Relaxed point defects in AgAlZn6Te2S6 (Pmn21)

Each is one defect in a periodic cell, named by the atoms that it adds and removes. Nearby atoms may have rearranged, and its site needn't be the most stable one. Unless it was free, the lattice is the bulk crystal's, which may come from another functional.

S in place of one Al atom (Ag4Al3S25Te8Zn24, charge +1, atomic moments summing to 1.4 μB), relaxed in r2SCAN:
64
Lattice="-7.9368 0 6.4617 -7.9368 0 -6.4617 0 -13.7896 0" pbc="T T T"
S -9.727 -11.269 -4.039
S -6.155 -11.277 -4.024
Te -7.938 -7.937 -3.885
S -9.932 -4.65 -3.881
S -5.944 -4.65 -3.881
Te -7.941 -1.268 -3.875
Ag -11.795 -12.714 -3.295
Ag -4.068 -12.718 -3.296
S -7.944 -12.011 -3.222
Zn -10.033 -9.124 -2.961
Zn -5.844 -9.126 -2.961
Zn -7.937 -5.522 -2.979
Zn -10.088 -2.498 -3.004
Zn -5.787 -2.496 -3.008
Te -11.901 -5.852 -0.65
Te -3.978 -5.853 -0.652
S -13.743 -2.43 -0.672
S -5.822 -2.437 -0.651
S -2.132 -2.429 -0.668
S -13.893 -9.15 -0.644
S -9.91 -9.217 -0.636
S -5.968 -9.218 -0.637
S -1.985 -9.149 -0.645
S -7.938 -5.668 -0.645
S -10.053 -2.437 -0.647
Te -11.88 -12.696 -0.538
Te -4.009 -12.698 -0.54
S -7.935 -12.529 -0.365
Zn -7.938 -7.984 -0.055
Ag -7.937 -1.136 -0.069
Zn -14.04 -11.355 0.038
Zn -1.846 -11.357 0.028
Zn -11.888 -8.272 0.241
Zn -3.991 -8.272 0.239
Zn -13.993 -4.603 0.247
Zn -1.884 -4.603 0.246
Al -11.901 -1.445 0.201
Al -3.976 -1.445 0.202
Zn -9.752 -11.365 0.316
Zn -6.123 -11.362 0.322
Zn -9.814 -4.603 0.255
Zn -6.061 -4.602 0.256
S -11.922 -1.389 2.473
S -3.949 -1.385 2.473
S -11.9 -8.123 2.581
S -3.978 -8.123 2.58
Te -7.938 -7.953 2.571
S -9.92 -4.609 2.593
S -5.955 -4.608 2.595
S -9.854 -11.367 2.659
S -6.019 -11.37 2.665
Te -7.94 -1.088 2.697
Zn -11.894 -5.812 3.192
Zn -3.981 -5.812 3.193
Al -7.938 -12.322 3.4
Zn -10.109 -2.445 3.44
Zn -5.765 -2.443 3.436
Zn -10.029 -9.178 3.487
Zn -5.847 -9.18 3.487
Zn -7.937 -5.526 3.484
S -7.94 -12.446 5.671
S -7.939 -5.661 5.82
Ag -7.936 -1.147 6.278
Zn -7.939 -7.967 6.42

S in place of one Al atom (Ag4Al3S25Te8Zn24, charge +2, atomic moments summing to 0.7 μB), loosely relaxed in r2SCAN:
64
Lattice="-7.9368 0 6.4617 -7.9368 0 -6.4617 0 -13.7896 0" pbc="T T T"
S -9.696 -11.425 -4.029
S -6.189 -11.429 -4.011
Te -7.942 -1.026 -3.966
Te -7.94 -7.961 -3.901
S -9.892 -4.579 -3.877
S -5.983 -4.58 -3.876
Ag -11.836 -12.714 -3.286
S -7.942 -12.245 -3.214
Zn -7.937 -5.525 -2.974
Zn -10.096 -2.429 -2.999
Zn -5.779 -2.428 -3.001
Zn -10.002 -9.161 -2.935
Zn -5.878 -9.154 -2.93
Te -11.899 -5.843 -0.653
Te -3.978 -5.842 -0.654
S -13.733 -2.431 -0.674
S -10.036 -2.419 -0.659
S -5.838 -2.421 -0.662
S -2.141 -2.429 -0.671
S -13.889 -9.155 -0.635
S -9.911 -9.215 -0.62
S -5.967 -9.213 -0.618
S -1.987 -9.152 -0.637
S -7.938 -5.669 -0.645
Te -11.88 -12.69 -0.536
Te -4.01 -12.69 -0.54
S -7.935 -12.531 -0.315
Zn -14.036 -11.358 0.018
Zn -1.85 -11.357 0.006
Zn -7.94 -7.977 -0.035
Ag -7.934 -1.134 -0.018
Zn -13.995 -4.604 0.243
Zn -1.881 -4.603 0.241
Al -11.894 -1.435 0.195
Al -3.982 -1.434 0.195
Zn -9.766 -11.356 0.321
Zn -6.109 -11.351 0.327
Zn -11.894 -8.266 0.255
Zn -3.982 -8.266 0.253
Zn -9.81 -4.603 0.251
Zn -6.065 -4.604 0.252
S -11.914 -1.373 2.47
S -3.959 -1.371 2.471
S -11.935 -8.154 2.6
S -3.944 -8.153 2.598
Te -7.938 -7.948 2.577
S -9.933 -4.62 2.589
S -5.942 -4.621 2.59
S -9.861 -11.362 2.652
S -6.015 -11.362 2.659
Te -7.94 -1.081 2.727
Ag -11.969 -12.716 3.177
Zn -11.926 -5.808 3.193
Zn -3.947 -5.808 3.194
Al -7.939 -12.291 3.386
Zn -10.119 -2.47 3.434
Zn -5.755 -2.469 3.432
Zn -10.029 -9.177 3.487
Zn -5.845 -9.177 3.489
Zn -7.937 -5.523 3.485
S -7.94 -12.432 5.654
S -7.939 -5.657 5.821
Ag -7.936 -1.137 6.152
Zn -7.937 -7.962 6.398

Te in place of one Ag atom (Ag3Al4S24Te9Zn24, charge +3), loosely relaxed in r2SCAN:
64
Lattice="-7.9368 0 6.4617 -7.9368 0 -6.4617 0 -13.7896 0" pbc="T T T"
Ag -7.932 -1.043 -6.342
S -9.81 -11.38 -3.939
S -6.057 -11.38 -3.934
Te -7.936 -7.964 -3.891
S -9.913 -4.646 -3.896
S -5.955 -4.644 -3.892
Te -7.936 -1.1 -3.555
Al -7.935 -12.236 -3.112
Zn -10.14 -2.544 -3.058
Zn -5.728 -2.538 -3.058
Zn -10.026 -9.201 -3.014
Zn -5.844 -9.199 -3.014
Zn -7.934 -5.552 -2.995
S -7.934 -12.226 -0.762
S -9.921 -9.159 -0.666
S -5.95 -9.158 -0.666
Te -11.932 -5.814 -0.666
Te -3.938 -5.813 -0.668
S -13.828 -2.35 -0.681
S -2.04 -2.35 -0.681
S -13.89 -9.17 -0.641
S -1.982 -9.169 -0.641
S -7.935 -5.669 -0.648
S -10.149 -2.511 -0.636
S -5.721 -2.51 -0.635
Te -11.892 -12.691 -0.548
Te -3.985 -12.691 -0.546
Te -7.935 -1.018 -0.437
Zn -7.934 -7.989 -0.043
Zn -14.055 -11.342 0.163
Zn -1.816 -11.342 0.157
Zn -11.91 -8.263 0.249
Zn -14.018 -4.552 0.228
Zn -1.848 -4.554 0.222
Al -12.002 -1.379 0.231
Al -3.867 -1.38 0.232
Zn -9.883 -11.245 0.303
Zn -5.989 -11.242 0.306
Zn -3.961 -8.262 0.25
Zn -9.81 -4.751 0.328
Zn -6.06 -4.752 0.33
S -11.913 -1.377 2.489
S -3.952 -1.38 2.489
S -9.828 -11.375 2.609
S -6.038 -11.376 2.612
S -11.901 -8.142 2.579
S -3.971 -8.143 2.58
Te -7.936 -7.973 2.56
S -9.923 -4.65 2.628
S -5.945 -4.652 2.629
Te -7.935 -1.071 2.562
Ag -11.932 -12.722 3.19
Ag -3.928 -12.725 3.187
Zn -11.927 -5.864 3.18
Zn -3.939 -5.865 3.184
Al -7.933 -12.245 3.411
Zn -10.116 -2.498 3.413
Zn -5.749 -2.499 3.413
Zn -10.029 -9.179 3.492
Zn -5.844 -9.179 3.492
Zn -7.935 -5.578 3.502
S -7.934 -12.473 5.672
S -7.933 -5.657 5.828
Zn -7.935 -7.978 6.43

Te in place of one Ag atom (Ag3Al4S24Te9Zn24, charge +1), loosely relaxed in r2SCAN:
64
Lattice="-7.9368 0 6.4617 -7.9368 0 -6.4617 0 -13.7896 0" pbc="T T T"
Ag -7.923 -0.998 -6.338
S -9.819 -11.392 -3.943
S -6.083 -11.391 -3.913
Te -7.961 -7.968 -3.895
S -9.937 -4.602 -3.882
S -5.975 -4.642 -3.891
Te -7.971 -1.081 -3.623
Al -7.96 -12.293 -3.065
Zn -5.842 -2.488 -3.059
Zn -10.042 -9.242 -2.999
Zn -5.869 -9.225 -3.008
Zn -7.969 -5.537 -3.004
Zn -10.109 -2.48 -2.919
S -7.98 -12.06 -0.788
S -13.92 -9.195 -0.658
S -1.968 -9.181 -0.664
S -9.971 -9.148 -0.657
S -5.93 -9.091 -0.668
Te -11.96 -5.844 -0.665
Te -3.918 -5.842 -0.669
S -7.976 -5.669 -0.655
S -5.602 -2.619 -0.65
S -13.871 -2.381 -0.685
S -2.001 -2.37 -0.716
Te -3.944 -12.683 -0.557
S -10.16 -2.468 -0.619
Te -11.929 -12.738 -0.54
Zn -7.969 -7.982 -0.051
Te -7.206 -0.718 0.018
Zn -14.039 -11.361 0.191
Zn -1.813 -11.349 0.16
Zn -6.013 -11.227 0.211
Zn -11.959 -8.258 0.222
Zn -3.925 -8.26 0.236
Zn -14.032 -4.555 0.218
Zn -9.87 -4.6 0.229
Zn -1.865 -4.536 0.243
Al -11.977 -1.49 0.186
Al -3.839 -1.42 0.204
Zn -9.916 -11.289 0.255
Zn -6.066 -4.786 0.291
S -6.042 -11.39 2.549
S -11.961 -1.411 2.468
S -3.943 -1.407 2.465
S -9.822 -11.398 2.581
S -11.925 -8.158 2.568
S -3.973 -8.149 2.575
Te -7.943 -7.986 2.561
S -9.94 -4.671 2.578
S -5.96 -4.658 2.603
Te -7.96 -1.11 2.724
Ag -11.942 -12.757 3.175
Ag -3.944 -12.75 3.191
Zn -11.937 -5.862 3.18
Zn -3.942 -5.847 3.193
Al -7.919 -12.257 3.409
Zn -10.189 -2.535 3.402
Zn -5.723 -2.506 3.446
Zn -10.043 -9.215 3.464
Zn -5.847 -9.224 3.471
Zn -7.952 -5.571 3.488
S -7.927 -12.425 5.66
S -7.958 -5.664 5.82
Zn -7.941 -7.975 6.414

Te in place of one Ag atom (Ag3Al4S24Te9Zn24, charge +2, atomic moments summing to 0.6 μB), loosely relaxed in r2SCAN:
64
Lattice="-7.9368 0 6.4617 -7.9368 0 -6.4617 0 -13.7896 0" pbc="T T T"
Ag -7.841 -1.017 -6.277
S -9.853 -11.399 -3.944
S -6.093 -11.374 -3.916
Te -7.985 -7.967 -3.89
S -5.951 -4.654 -3.905
S -9.906 -4.599 -3.882
Te -7.891 -1.079 -3.525
Ag -4.024 -12.735 -3.253
Al -7.975 -12.235 -3.08
Zn -5.703 -2.542 -3.067
Zn -10.074 -9.233 -3.009
Zn -5.885 -9.195 -3.012
Zn -7.94 -5.54 -2.992
Zn -10.083 -2.493 -2.938
S -8.058 -12.092 -0.774
S -9.982 -9.145 -0.664
S -5.962 -9.118 -0.665
Te -11.911 -5.823 -0.667
Te -3.892 -5.84 -0.676
S -13.814 -2.377 -0.692
S -1.938 -2.345 -0.703
S -13.941 -9.189 -0.647
S -2.013 -9.201 -0.647
S -7.95 -5.672 -0.647
S -5.579 -2.647 -0.649
S -10.093 -2.446 -0.606
Te -11.973 -12.716 -0.544
Te -4.048 -12.731 -0.527
Te -7.408 -0.82 -0.302
Zn -7.987 -7.985 -0.046
Zn -14.108 -11.361 0.182
Zn -1.87 -11.368 0.166
Zn -6.094 -11.222 0.25
Zn -11.967 -8.255 0.227
Zn -13.999 -4.57 0.202
Zn -1.828 -4.539 0.231
Al -11.949 -1.442 0.199
Al -3.797 -1.449 0.214
Zn -9.988 -11.249 0.286
Zn -3.965 -8.262 0.254
Zn -6.043 -4.817 0.317
Zn -9.818 -4.618 0.269
S -11.888 -1.386 2.473
S -3.904 -1.409 2.474
S -9.859 -11.39 2.601
S -6.064 -11.37 2.574
S -11.934 -8.153 2.567
S -3.996 -8.135 2.584
Te -7.972 -7.982 2.559
S -9.913 -4.654 2.601
S -5.944 -4.659 2.62
Te -7.884 -1.071 2.579
Ag -3.974 -12.754 3.191
Zn -11.914 -5.866 3.166
Zn -3.924 -5.84 3.192
Al -7.949 -12.252 3.399
Zn -10.093 -2.507 3.391
Zn -5.716 -2.497 3.414
Zn -10.064 -9.201 3.482
Zn -5.873 -9.187 3.483
Zn -7.935 -5.579 3.496
S -7.987 -12.468 5.66
S -7.931 -5.674 5.824
Zn -7.978 -7.988 6.426

Te in place of one Zn atom (Ag4Al4S24Te9Zn23, charge +2), loosely relaxed in r2SCAN:
64
Lattice="-7.9368 0 6.4617 -7.9368 0 -6.4617 0 -13.7896 0" pbc="T T T"
Te -7.938 -7.948 -3.981
S -9.798 -11.419 -3.868
S -6.078 -11.421 -3.868
S -9.944 -4.614 -3.852
S -5.929 -4.613 -3.848
Te -7.942 -1.107 -3.782
Al -7.939 -12.391 -3.005
Zn -10.073 -9.282 -3.02
Zn -5.805 -9.284 -3.018
Zn -7.937 -5.435 -3.003
Zn -10.078 -2.419 -3.011
Zn -5.797 -2.414 -3.014
S -7.939 -12.405 -0.748
S -9.845 -9.152 -0.667
S -6.035 -9.153 -0.665
S -7.938 -5.677 -0.653
S -10.026 -2.396 -0.672
S -5.848 -2.4 -0.675
S -13.743 -2.323 -0.669
S -2.131 -2.33 -0.664
Te -11.851 -12.709 -0.566
Te -4.036 -12.713 -0.563
S -13.68 -9.353 -0.637
S -2.207 -9.369 -0.641
Te -11.937 -5.821 -0.648
Te -3.938 -5.832 -0.648
Zn -7.938 -7.932 0.002
Ag -7.932 -1.057 -0.036
Zn -9.753 -11.357 0.205
Zn -6.126 -11.356 0.208
Zn -9.827 -4.542 0.214
Zn -6.045 -4.546 0.213
Al -11.865 -1.427 0.203
Al -4.01 -1.431 0.203
Zn -1.88 -11.555 0.273
Zn -13.997 -11.548 0.274
Zn -11.781 -8.216 0.266
Zn -4.094 -8.229 0.265
Zn -13.894 -4.411 0.304
Zn -1.975 -4.423 0.299
S -9.796 -11.417 2.548
S -11.905 -1.404 2.464
S -3.968 -1.407 2.465
S -6.079 -11.417 2.552
S -11.911 -8.129 2.59
S -3.972 -8.129 2.591
S -9.937 -4.595 2.557
S -5.939 -4.598 2.557
Te -7.943 -7.949 2.725
Te -7.94 -1.107 2.695
Ag -11.875 -12.765 3.172
Ag -3.992 -12.767 3.168
Zn -11.875 -5.8 3.206
Zn -3.998 -5.8 3.203
Al -7.938 -12.378 3.424
Zn -10.096 -9.312 3.439
Zn -5.789 -9.307 3.438
Zn -7.938 -5.395 3.421
Zn -5.793 -2.423 3.447
Zn -10.083 -2.422 3.451
S -7.936 -12.373 5.699
S -7.931 -5.322 5.811
Te -7.942 -7.942 6.139
Ag -7.936 -1.038 6.418

Te in place of one Zn atom (Ag4Al4S24Te9Zn23, charge +1, atomic moments summing to 0.6 μB), loosely relaxed in r2SCAN:
64
Lattice="-7.9368 0 6.4617 -7.9368 0 -6.4617 0 -13.7896 0" pbc="T T T"
S -9.799 -11.423 -3.887
S -6.078 -11.424 -3.867
Te -7.904 -7.942 -3.944
S -5.96 -4.601 -3.868
S -9.973 -4.619 -3.844
Te -7.956 -1.11 -3.785
Al -7.943 -12.385 -3.017
Zn -10.063 -9.283 -3.045
Zn -5.782 -9.263 -3.01
Zn -7.949 -5.454 -2.998
Zn -10.088 -2.427 -3.011
Zn -5.815 -2.421 -3.006
S -7.935 -12.424 -0.758
S -13.538 -9.52 -0.665
S -6.012 -9.167 -0.665
S -9.777 -9.15 -0.692
S -7.97 -5.682 -0.654
S -10.037 -2.454 -0.668
S -5.884 -2.401 -0.667
S -13.738 -2.303 -0.68
S -2.19 -2.31 -0.671
Te -11.808 -12.746 -0.557
Te -4.026 -12.696 -0.555
S -2.17 -9.316 -0.642
Te -11.999 -5.864 -0.64
Te -4.007 -5.839 -0.649
Te -15.397 -7.709 -0.21
Zn -7.884 -7.935 0.046
Ag -7.974 -1.068 -0.032
Zn -6.126 -11.354 0.191
Zn -1.877 -11.425 0.224
Zn -9.727 -11.34 0.206
Zn -11.742 -8.31 0.244
Zn -4.023 -8.286 0.229
Zn -9.867 -4.607 0.214
Zn -6.095 -4.55 0.221
Al -11.851 -1.448 0.204
Al -4.055 -1.406 0.202
Zn -13.99 -11.623 0.272
Zn -13.979 -4.39 0.273
Zn -2.075 -4.407 0.303
S -9.792 -11.383 2.549
S -6.09 -11.431 2.541
S -11.924 -1.405 2.466
S -3.984 -1.407 2.467
S -11.878 -8.137 2.574
S -3.966 -8.133 2.579
S -9.98 -4.603 2.553
S -5.975 -4.598 2.567
Te -7.914 -7.939 2.721
Te -7.965 -1.107 2.693
Ag -11.859 -12.755 3.177
Ag -3.994 -12.755 3.175
Zn -11.918 -5.816 3.202
Zn -4.023 -5.811 3.205
Al -7.953 -12.37 3.427
Zn -5.784 -9.316 3.443
Zn -7.987 -5.409 3.441
Zn -10.101 -2.428 3.446
Zn -5.816 -2.422 3.434
Zn -10.049 -9.267 3.52
S -7.953 -12.397 5.699
S -8.041 -5.175 5.797
Ag -7.967 -1.063 6.407

Te in place of one Al atom (Ag4Al3S24Te9Zn24, charge +1), relaxed in r2SCAN:
64
Lattice="-7.9368 0 6.4617 -7.9368 0 -6.4617 0 -13.7896 0" pbc="T T T"
S -10.099 -11.307 -4.06
S -5.795 -11.318 -4.046
Te -7.938 -7.996 -3.901
S -9.914 -4.62 -3.885
S -5.964 -4.62 -3.885
Te -7.94 -1.166 -3.825
Te -7.951 -12.222 -2.973
Zn -10.086 -9.175 -3.019
Zn -5.79 -9.177 -3.018
Zn -7.938 -5.551 -2.989
Zn -10.138 -2.493 -2.979
Zn -5.736 -2.492 -2.983
S -9.908 -9.222 -0.675
S -5.97 -9.224 -0.676
S -13.881 -9.126 -0.673
S -1.999 -9.123 -0.676
Te -11.898 -5.83 -0.675
Te -3.977 -5.831 -0.677
S -7.938 -5.667 -0.654
S -10.05 -2.432 -0.659
S -5.822 -2.433 -0.663
Te -11.874 -12.723 -0.559
Te -4.008 -12.725 -0.562
S -13.77 -2.395 -0.647
S -2.102 -2.396 -0.644
S -7.933 -12.578 -0.369
Zn -7.937 -7.987 -0.077
Zn -13.988 -11.308 0.079
Zn -1.892 -11.305 0.072
Ag -7.933 -1.273 0.084
Zn -11.874 -8.261 0.213
Zn -4.006 -8.261 0.214
Zn -13.984 -4.569 0.23
Zn -1.892 -4.572 0.23
Al -11.903 -1.457 0.197
Al -3.97 -1.457 0.196
Zn -9.789 -11.356 0.283
Zn -6.082 -11.354 0.291
Zn -9.811 -4.602 0.252
Zn -6.062 -4.602 0.252
Te -7.937 -7.937 2.536
S -11.902 -1.425 2.464
S -3.969 -1.424 2.464
S -9.812 -11.356 2.616
S -6.067 -11.354 2.624
S -11.879 -8.092 2.554
S -3.999 -8.088 2.556
S -9.914 -4.598 2.591
S -5.963 -4.595 2.591
Te -7.941 -1.077 2.787
Ag -11.822 -12.812 3.178
Ag -4.055 -12.813 3.179
Zn -11.891 -5.798 3.17
Zn -3.987 -5.795 3.173
Al -7.939 -12.312 3.435
Zn -10.018 -9.175 3.458
Zn -5.856 -9.173 3.461
Zn -7.937 -5.523 3.484
Zn -10.074 -2.441 3.465
Zn -5.8 -2.437 3.462
S -7.939 -12.352 5.711
S -7.938 -5.642 5.823
Zn -7.939 -7.956 6.399
Ag -7.934 -1.004 6.36

Te in place of one Al atom (Ag4Al3S24Te9Zn24, charge +2, atomic moments summing to 0.7 μB), loosely relaxed in r2SCAN:
64
Lattice="-7.9368 0 6.4617 -7.9368 0 -6.4617 0 -13.7896 0" pbc="T T T"
S -10.002 -11.322 -4.068
S -5.892 -11.336 -4.04
Te -7.941 -1.137 -3.952
Te -7.939 -7.974 -3.889
S -9.907 -4.613 -3.884
S -5.969 -4.613 -3.884
Te -7.954 -12.234 -2.955
Zn -10.07 -9.155 -3.005
Zn -5.812 -9.157 -2.999
Zn -7.937 -5.534 -2.974
Zn -10.124 -2.491 -2.991
Zn -5.75 -2.49 -2.992
S -9.901 -9.226 -0.67
S -5.976 -9.225 -0.666
S -13.881 -9.129 -0.652
S -1.997 -9.128 -0.656
Te -11.894 -5.829 -0.672
Te -3.981 -5.83 -0.673
S -13.737 -2.427 -0.661
S -10.041 -2.418 -0.658
S -5.833 -2.42 -0.66
S -2.136 -2.427 -0.658
Te -4.02 -12.714 -0.559
S -7.938 -5.668 -0.647
Te -11.866 -12.707 -0.549
S -7.929 -12.591 -0.253
Zn -7.938 -7.982 -0.067
Zn -1.882 -11.323 0.027
Zn -14.001 -11.318 0.05
Ag -7.935 -1.229 0.057
Zn -11.869 -8.259 0.22
Zn -4.009 -8.259 0.218
Zn -13.994 -4.609 0.24
Zn -9.808 -4.603 0.248
Zn -6.067 -4.603 0.248
Zn -1.881 -4.608 0.24
Al -11.895 -1.442 0.205
Al -3.98 -1.442 0.205
Zn -9.789 -11.334 0.323
Zn -6.074 -11.331 0.33
S -11.904 -1.408 2.477
S -3.967 -1.403 2.477
S -9.834 -11.344 2.648
S -11.892 -8.108 2.559
S -3.99 -8.102 2.557
Te -7.938 -7.931 2.552
S -9.92 -4.614 2.581
S -5.956 -4.612 2.581
S -6.041 -11.342 2.655
Te -7.94 -1.061 2.796
Ag -11.867 -12.777 3.181
Ag -4.005 -12.773 3.188
Zn -11.902 -5.805 3.169
Zn -3.973 -5.802 3.17
Al -7.938 -12.269 3.427
Zn -5.77 -2.48 3.448
Zn -10.024 -9.152 3.48
Zn -5.852 -9.15 3.484
Zn -7.937 -5.519 3.481
Zn -10.103 -2.484 3.451
S -7.936 -12.385 5.697
S -7.938 -5.654 5.814
Ag -7.936 -1.109 6.124
Zn -7.939 -7.956 6.407

Ag in place of one S atom (Ag5Al4S23Te8Zn24, charge +1), loosely relaxed in r2SCAN:
64
Lattice="-7.9368 0 6.4617 -7.9368 0 -6.4617 0 -13.7896 0" pbc="T T T"
Ag -5.597 -11.698 -3.962
S -9.803 -11.394 -3.876
Te -7.946 -7.996 -3.884
S -9.955 -4.604 -3.891
S -5.99 -4.613 -3.882
Te -7.949 -1.044 -3.763
Zn -4.013 -5.81 -3.267
Ag -11.893 -12.754 -3.191
Al -7.895 -12.277 -3.035
Zn -10.059 -9.219 -3.01
Zn -5.876 -9.239 -2.972
Zn -7.971 -5.531 -3.003
Zn -10.084 -2.433 -3.021
Zn -5.869 -2.448 -3.003
S -7.948 -12.372 -0.756
S -13.925 -9.111 -0.669
S -9.933 -9.138 -0.669
Te -3.999 -5.829 -0.656
S -7.96 -5.628 -0.659
S -13.793 -2.386 -0.687
S -10.06 -2.375 -0.671
S -5.854 -2.383 -0.659
S -2.131 -2.379 -0.668
Te -4.024 -12.679 -0.553
S -5.989 -9.169 -0.647
S -1.996 -9.177 -0.644
Te -11.937 -5.824 -0.648
Te -11.928 -12.666 -0.404
Zn -14.115 -11.295 -0.048
Zn -7.962 -7.927 -0.048
Zn -0.051 -7.926 -0.03
Ag -7.953 -1.028 -0.05
Zn -9.743 -11.284 0.183
Zn -6.151 -11.317 0.239
Zn -1.88 -11.344 0.236
Zn -11.911 -8.256 0.246
Zn -3.988 -8.26 0.229
Zn -9.845 -4.55 0.222
Zn -14.018 -4.544 0.239
Zn -6.08 -4.547 0.24
Zn -1.915 -4.546 0.228
Al -11.934 -1.477 0.19
Al -3.993 -1.436 0.2
S -9.731 -11.327 2.533
S -11.932 -1.496 2.458
S -3.972 -1.376 2.474
S -6.033 -11.393 2.587
S -11.934 -8.171 2.589
S -3.985 -8.117 2.569
Te -7.949 -7.938 2.571
S -9.94 -4.653 2.567
S -5.971 -4.602 2.581
Te -7.963 -1.086 2.688
Zn -4 -5.801 3.193
Ag -11.253 -13.089 3.336
Al -7.908 -12.348 3.404
Zn -5.861 -9.194 3.435
Zn -10.076 -2.505 3.448
Zn -5.811 -2.43 3.424
Zn -10.029 -9.181 3.485
Zn -7.942 -5.518 3.482
S -8.005 -12.412 5.68
S -7.964 -5.629 5.821
Ag -7.951 -1.075 6.443

Ag in place of one S atom (Ag5Al4S23Te8Zn24, charge +3), loosely relaxed in r2SCAN:
64
Lattice="-7.9368 0 6.4617 -7.9368 0 -6.4617 0 -13.7896 0" pbc="T T T"
Ag -7.556 -10.425 -5.195
S -9.729 -11.278 -3.946
Te -7.906 -7.964 -3.851
S -9.933 -4.693 -3.88
S -5.964 -4.597 -3.852
Te -7.989 -1.136 -3.774
Ag -11.732 -12.795 -3.236
Zn -10.102 -2.559 -3.028
Zn -10.039 -9.14 -2.875
Zn -7.933 -5.425 -2.945
Zn -5.831 -2.457 -2.932
Zn -5.732 -8.682 -2.709
Al -8.833 -12.816 -2.627
S -7.964 -12.389 -0.655
Zn -13.812 -11.468 -0.678
Te -3.987 -5.814 -0.656
S -10.045 -2.459 -0.68
S -13.816 -2.389 -0.664
S -2.134 -2.405 -0.662
Te -4.046 -12.764 -0.643
S -13.856 -9.18 -0.638
S -1.984 -9.157 -0.581
S -9.908 -9.129 -0.574
Te -11.935 -5.808 -0.634
S -7.929 -5.646 -0.63
S -5.884 -2.385 -0.622
Te -11.692 -12.797 -0.476
S -5.949 -9.153 -0.517
Zn -1.976 -11.413 0.02
Zn -7.946 -7.909 0.026
Ag -8.012 -1.083 -0.012
Zn -6.041 -11.356 0.216
Zn -1.906 -4.557 0.243
Al -11.917 -1.59 0.196
Al -3.993 -1.494 0.213
Zn -9.687 -11.223 0.341
Zn -11.895 -8.207 0.264
Zn -3.95 -8.196 0.326
Zn -9.813 -4.605 0.26
Zn -14.001 -4.54 0.266
Zn -6.059 -4.548 0.268
S -11.956 -1.499 2.448
S -3.951 -1.41 2.475
S -5.982 -11.449 2.604
S -9.74 -11.292 2.633
S -11.835 -8.092 2.61
S -3.945 -8.123 2.646
Te -7.905 -7.923 2.617
S -9.899 -4.616 2.593
S -5.943 -4.595 2.605
Te -7.957 -1.113 2.709
Ag -11.369 -13.041 3.171
Zn -4 -5.806 3.228
Zn -11.867 -5.744 3.201
Al -7.91 -12.393 3.369
Zn -5.838 -9.216 3.404
Zn -5.8 -2.429 3.449
Zn -7.917 -5.473 3.493
Zn -10.083 -2.47 3.453
Zn -9.975 -9.13 3.55
S -7.933 -12.447 5.67
S -7.944 -5.61 5.835
Zn -7.958 -7.863 6.374
Ag -7.979 -1.098 6.409

Ag in place of one S atom (Ag5Al4S23Te8Zn24, charge -1), loosely relaxed in r2SCAN:
64
Lattice="-7.9368 0 6.4617 -7.9368 0 -6.4617 0 -13.7896 0" pbc="T T T"
Zn -7.878 -7.922 -6.409
S -10.061 -4.496 -3.969
S -6.093 -11.354 -3.885
S -9.802 -11.248 -3.895
Te -7.815 -7.645 -3.817
Te -8.116 -0.95 -3.805
Ag -5.804 -4.983 -3.637
Ag -11.854 -12.637 -3.214
Zn -9.885 -9.047 -3.066
Al -7.976 -12.26 -3.032
Zn -5.857 -9.163 -3.044
Zn -10.211 -2.344 -3.023
Zn -6.361 -2.672 -2.902
Zn -8.079 -4.79 -2.783
Te -3.988 -5.812 -0.876
S -7.912 -12.383 -0.76
Te -11.75 -5.925 -0.776
S -13.862 -9.182 -0.662
S -9.847 -9.216 -0.7
S -5.932 -9.169 -0.681
S -2.173 -2.365 -0.655
Te -3.947 -12.675 -0.571
S -1.905 -9.154 -0.636
S -7.938 -5.655 -0.565
S -13.785 -2.525 -0.644
S -10.1 -2.388 -0.647
S -5.893 -2.348 -0.583
Te -11.916 -12.75 -0.473
Zn -7.914 -7.98 -0.047
Ag -8.005 -1.027 0.003
Zn -3.938 -8.2 0.144
Zn -1.905 -4.573 0.139
Zn -9.754 -11.374 0.216
Zn -14.04 -11.347 0.224
Zn -6.066 -11.337 0.192
Zn -1.816 -11.334 0.218
Zn -11.833 -8.335 0.188
Zn -6.019 -4.555 0.217
Al -4.024 -1.402 0.225
Zn -13.774 -4.745 0.338
Zn -9.786 -4.542 0.257
Al -11.99 -1.52 0.276
S -11.767 -8.363 2.522
S -3.929 -8.127 2.506
S -12.176 -1.607 2.529
S -4.096 -1.292 2.498
S -9.792 -11.502 2.572
S -6.075 -11.413 2.555
Te -7.887 -7.979 2.588
S -9.739 -4.573 2.576
S -5.888 -4.631 2.563
Zn -11.578 -6.017 2.701
Te -8.024 -1.136 2.738
Ag -11.98 -12.907 3.134
Zn -3.935 -5.835 3.108
Al -7.915 -12.398 3.439
Zn -5.784 -9.244 3.446
Zn -9.913 -9.357 3.491
Zn -7.826 -5.532 3.497
Zn -5.852 -2.469 3.463
Zn -10.243 -2.442 3.461
S -7.923 -12.403 5.714
S -7.865 -5.627 5.833
Ag -7.913 -1.118 6.387
